Relaxed surfaces of NiCu2SiTe4 (I-42m)

Miller indices refer to the conventional cell with roughly a = 5.9 Å, c = 12.1 Å. A slab's termination, or an adsorbate's site, needn't be the most stable one. Unless it was free, the lattice is the bulk crystal's, which may come from another functional.

A (112) slab (16 Cu, 8 Ni, 8 Si and 32 Te atoms), relaxed in r2SCAN with the first 32 atoms held:
64
Lattice="8.3614 0 0 0 14.2873 0 0 0 25.3042" pbc="T T F"
Cu 2.09 1.125 10.52
Cu 6.271 1.125 10.52
Si 0 4.697 10.52
Ni 4.181 4.697 10.52
Cu 2.09 8.269 10.52
Cu 6.271 8.269 10.52
Si 0 11.841 10.52
Ni 4.181 11.841 10.52
Te 4.181 2.32 11.346
Te 4.181 9.464 11.346
Te 0 2.285 11.394
Te 2.12 5.868 11.365
Te 6.241 5.868 11.365
Te 0 9.429 11.394
Te 2.12 13.011 11.365
Te 6.241 13.011 11.365
Ni 0 2.25 13.91
Si 4.181 2.25 13.91
Cu 2.09 5.822 13.91
Cu 6.271 5.822 13.91
Ni 0 9.394 13.91
Si 4.181 9.394 13.91
Cu 2.09 12.966 13.91
Cu 6.271 12.966 13.91
Te 0 7.017 14.736
Te 0 14.161 14.736
Te 2.06 3.421 14.755
Te 6.301 3.421 14.755
Te 4.181 6.982 14.784
Te 2.06 10.565 14.755
Te 6.301 10.565 14.755
Te 4.181 14.126 14.784
Te 4.181 3.997 7.753
Te 4.181 11.141 7.753
Te 2.109 0.438 7.947
Te 6.253 0.438 7.947
Te 2.108 7.583 7.948
Te 6.253 7.583 7.948
Te 0 4.223 8.026
Te 0 11.368 8.026
Cu 2.106 2.886 8.641
Cu 6.255 2.886 8.641
Cu 2.108 10.03 8.642
Cu 6.253 10.03 8.642
Si 4.181 6.254 8.841
Si 4.181 13.397 8.841
Ni 0 6.635 9.136
Ni 0 13.78 9.139
Cu 2.077 3.384 17.328
Cu 6.284 3.384 17.328
Si 0 6.979 17.308
Ni 4.181 7.048 17.316
Cu 2.077 10.527 17.328
Cu 6.284 10.527 17.328
Si 0 14.123 17.308
Ni 4.181 14.191 17.316
Te 4.181 4.672 17.929
Te 4.181 11.815 17.928
Te 0 4.606 18.201
Te 0 11.75 18.201
Te 2.073 0.978 18.253
Te 6.288 0.978 18.253
Te 2.074 8.121 18.253
Te 6.288 8.121 18.253

A (001) slab (4 Cu, 2 Ni, 2 Si and 8 Te atoms), relaxed in r2SCAN:
16
Lattice="5.9124 0 0 0 5.9124 0 0 0 25.845" pbc="T T F"
Te 1.418 1.484 8.483
Te 4.495 4.429 8.483
Si 0 0 9.94
Cu 2.956 0 9.918
Ni 2.956 2.956 9.905
Te 4.495 1.603 11.474
Te 1.418 4.309 11.474
Cu 2.956 0 12.651
Cu 0 2.956 13.185
Te 1.538 1.352 14.361
Te 4.375 4.561 14.361
Ni 0 0 15.932
Cu 0 2.956 15.917
Si 2.956 2.956 15.895
Te 4.373 1.473 17.352
Te 1.539 4.439 17.352

A (111) slab (12 Cu, 6 Ni, 6 Si and 24 Te atoms, net moment 0.2 μB), relaxed in r2SCAN with the first 20 atoms held:
48
Lattice="8.3614 0 0 4.1807 12.3163 0 0 0 25.5644" pbc="T T F"
Te 2.06 5.388 10.569
Te 6.301 5.388 10.569
Cu 2.09 0.596 11.062
Cu 6.271 0.596 11.062
Te 8.361 1.972 11.527
Te 4.181 1.952 11.584
Ni 4.181 9.478 12.046
Si 8.361 9.478 12.046
Te 6.241 10.836 12.536
Te 10.482 10.836 12.536
Cu 2.09 6.044 13.029
Cu 6.271 6.044 13.029
Te 4.181 7.421 13.493
Te 8.361 7.4 13.55
Ni 4.181 2.61 14.012
Si 8.361 2.61 14.012
Te 2.12 3.969 14.502
Te 6.241 3.969 14.502
Cu 6.271 11.493 14.995
Cu 10.452 11.493 14.995
Te 8.361 3.092 7.589
Te 4.181 3.042 7.844
Te 6.225 11.776 8.721
Te 10.498 11.776 8.721
Cu 1.93 2.008 8.769
Cu 6.431 2.008 8.769
Te 4.181 8.269 9.259
Te 8.361 8.682 9.695
Ni 8.361 3.887 9.896
Si 4.181 10.651 9.948
Si 4.181 4.032 10.101
Ni 8.361 11.26 10.169
Cu 6.092 7.973 10.917
Cu 10.631 7.973 10.917
Te 4.181 0.362 15.13
Te 8.361 0.58 15.509
Ni 8.361 8.228 15.946
Si 4.181 8.153 15.958
Si 4.181 2.398 16.53
Te 6.248 9.488 16.578
Te 10.474 9.488 16.578
Ni 8.361 3.056 16.677
Cu 2.014 4.838 16.958
Cu 6.347 4.838 16.958
Te 4.181 6.126 17.437
Te 8.361 6.246 17.417
Te 2.172 2.56 18.1
Te 6.19 2.56 18.1
